Relaxed crystal structures

Zn(NO3)2·2H2O (P21/c), relaxed in r2SCAN+rVV10:
{"group": "P2_1/c", "cell": {"a": 5.576, "b": 5.899, "c": 8.422, "beta": 89.31}, "sites": [["Zn", "2a", 0, 0, 0], ["N", "4e", 0.2541, 0.148, 0.6978], ["H", "4e", 0.2056, 0.6665, 0.892], ["H", "4e", 0.4118, 0.7197, 0.4836], ["O", "4e", 0.0486, 0.1111, 0.7577], ["O", "4e", 0.2406, 0.7551, 0.4908], ["O", "4e", 0.266, 0.2364, 0.07], ["O", "4e", 0.4365, 0.0764, 0.7584]]}

Zn(OH)2 (R-3m), relaxed in r2SCAN+rVV10:
{"group": "R-3m", "cell": {"a": 3.16, "c": 14.265}, "sites": [["Zn", "3a", 0, 0, 0], ["O", "6c", 0, 0, 0.2605], ["H", "6c", 0, 0, 0.193]]}

Zn(OH)2 (Aea2), relaxed in r2SCAN+rVV10:
{"group": "Aea2", "cell": {"a": 8.729, "b": 4.527, "c": 4.554}, "sites": [["Zn", "4a", 0, 0, 0], ["O", "8b", 0.1273, 0.2591, 0.2431], ["H", "8b", 0.1945, 0.138, 0.362]]}

Zn(OH)2·3H2O (P1), relaxed in r2SCAN+rVV10:
{"group": "P1", "cell": {"a": 3.242, "b": 3.283, "c": 9.736, "alpha": 79.22, "beta": 81.37, "gamma": 91.08}, "sites": [["Zn", "1a", 0, 0, 0], ["O", "1a", 0.9308, 0.433, 0.1129], ["O", "1a", 0.3481, 0.852, 0.3143], ["O", "1a", 0.762, 0.2507, 0.4977], ["O", "1a", 0.1769, 0.6537, 0.677], ["O", "1a", 0.5545, 0.0809, 0.8845], ["H", "1a", 0.1264, 0.4406, 0.1786], ["H", "1a", 0.5656, 0.0443, 0.2551], ["H", "1a", 0.5011, 0.6541, 0.3736], ["H", "1a", 0.9726, 0.1196, 0.4396], ["H", "1a", 0.9184, 0.3807, 0.5584], ["H", "1a", 0.3958, 0.8413, 0.615], ["H", "1a", 0.3233, 0.4449, 0.7337], ["H", "1a", 0.6052, 0.8819, 0.8227]]}

Zn(OH)2·3H2O (P1), relaxed in r2SCAN:
{"group": "P1", "cell": {"a": 3.3, "b": 3.354, "c": 9.893, "alpha": 79.25, "beta": 88.99, "gamma": 96.76}, "sites": [["Zn", "1a", 0, 0, 0], ["O", "1a", 0.9696, 0.4333, 0.1068], ["O", "1a", 0.4492, 0.8526, 0.2996], ["O", "1a", 0.9263, 0.246, 0.4928], ["O", "1a", 0.4014, 0.6608, 0.6681], ["O", "1a", 0.5174, 0.0706, 0.891], ["H", "1a", 0.1824, 0.4658, 0.1717], ["H", "1a", 0.6421, 0.0598, 0.241], ["H", "1a", 0.6209, 0.6771, 0.356], ["H", "1a", 1.1095, 0.1291, 0.4374], ["H", "1a", 1.1059, 0.385, 0.5522], ["H", "1a", 0.6226, 0.8342, 0.6095], ["H", "1a", 0.5207, 0.4487, 0.7307], ["H", "1a", 0.4783, 0.8858, 0.8259]]}

Zn(OH)2·3H2O (P1), relaxed in r2SCAN+rVV10:
{"group": "P1", "cell": {"a": 3.268, "b": 3.325, "c": 9.755, "alpha": 79.33, "beta": 88.42, "gamma": 96.41}, "sites": [["Zn", "1a", 0, 0, 0], ["O", "1a", 0.9641, 0.4323, 0.1094], ["O", "1a", 0.4376, 0.8466, 0.3008], ["O", "1a", 0.9107, 0.2424, 0.4905], ["O", "1a", 0.382, 0.6569, 0.666], ["O", "1a", 0.5204, 0.0716, 0.8882], ["H", "1a", 0.1764, 0.4678, 0.1755], ["H", "1a", 0.6333, 0.0569, 0.2417], ["H", "1a", 0.6107, 0.6679, 0.3576], ["H", "1a", 0.0982, 0.1217, 0.4347], ["H", "1a", 0.0897, 0.3821, 0.5511], ["H", "1a", 0.6039, 0.8342, 0.6058], ["H", "1a", 0.506, 0.4434, 0.7286], ["H", "1a", 0.4804, 0.8821, 0.8231]]}

Zn(OH)2·3H2O (Cc), relaxed in r2SCAN+rVV10:
{"group": "Cc", "cell": {"a": 3.26, "b": 37.224, "c": 3.321, "beta": 91.66}, "sites": [["Zn", "4a", 0, 0.0574, 0], ["O", "4a", 0.5016, 0.0286, -0.0082], ["O", "4a", -0.0151, 0.0855, 0.5011], ["O", "4a", 0.4965, 0.1359, 0.0403], ["O", "4a", -0.0031, 0.1823, 0.5409], ["O", "4a", 0.4968, 0.2271, 0.0414], ["H", "4a", 0.5045, 0.0102, 0.2039], ["H", "4a", 0.2108, 0.1021, 0.5462], ["H", "4a", 0.6852, 0.121, 0.2015], ["H", "4a", 0.6763, 0.1508, 0.8777], ["H", "4a", 0.1783, 0.1676, 0.3784], ["H", "4a", 0.1818, 0.1972, 0.7092], ["H", "4a", 0.6825, 0.2121, 0.2085], ["H", "4a", 0.6769, 0.2419, 0.8791]]}

Zn(OH)2·3H2O (Cc), relaxed in r2SCAN+rVV10:
{"group": "Cc", "cell": {"a": 3.334, "b": 38.006, "c": 3.294, "beta": 93.68}, "sites": [["Zn", "4a", 0, 0.0556, 0], ["O", "4a", 0.496, 0.0284, 0.9886], ["O", "4a", 0.0027, 0.0834, 0.5042], ["O", "4a", 0.4662, 0.1389, 0.3017], ["O", "4a", 0.9533, 0.1829, 0.8027], ["O", "4a", 0.4542, 0.2284, 0.3035], ["H", "4a", 0.5024, 0.0102, 0.2008], ["H", "4a", 0.7752, 0.0994, 0.4633], ["H", "4a", 0.2825, 0.1234, 0.4389], ["H", "4a", 0.6033, 0.1541, 0.5088], ["H", "4a", 0.12, 0.1678, -0.0128], ["H", "4a", 0.7957, 0.1971, -0.0188], ["H", "4a", 0.2946, 0.214, 0.479], ["H", "4a", 0.6243, 0.243, 0.4906]]}

Zn(OH)2·3H2O (C2), relaxed in r2SCAN+rVV10:
{"group": "C2", "cell": {"a": 4.716, "b": 17.99, "c": 4.652, "beta": 90.41}, "sites": [["Zn", "2a", 0, 0, 0], ["Zn", "2b", 0, 0.4926, 0.5], ["O", "4c", 0.2682, 0.0546, 0.2379], ["O", "4c", 0.261, 0.1554, 0.7294], ["O", "4c", 0.7724, 0.2468, 0.7379], ["O", "4c", 0.7519, 0.3389, 0.2287], ["O", "4c", 0.27, 0.4381, 0.2575], ["H", "4c", 0.1959, 0.0922, 0.368], ["H", "4c", 0.2842, 0.1246, 0.9006], ["H", "4c", 0.0944, 0.1869, 0.7595], ["H", "4c", 0.6015, 0.2161, 0.7252], ["H", "4c", 0.7479, 0.2777, 0.9096], ["H", "4c", 0.778, 0.3088, 0.4023], ["H", "4c", 0.5909, 0.3712, 0.2723], ["H", "4c", 0.1559, 0.4012, 0.1593]]}
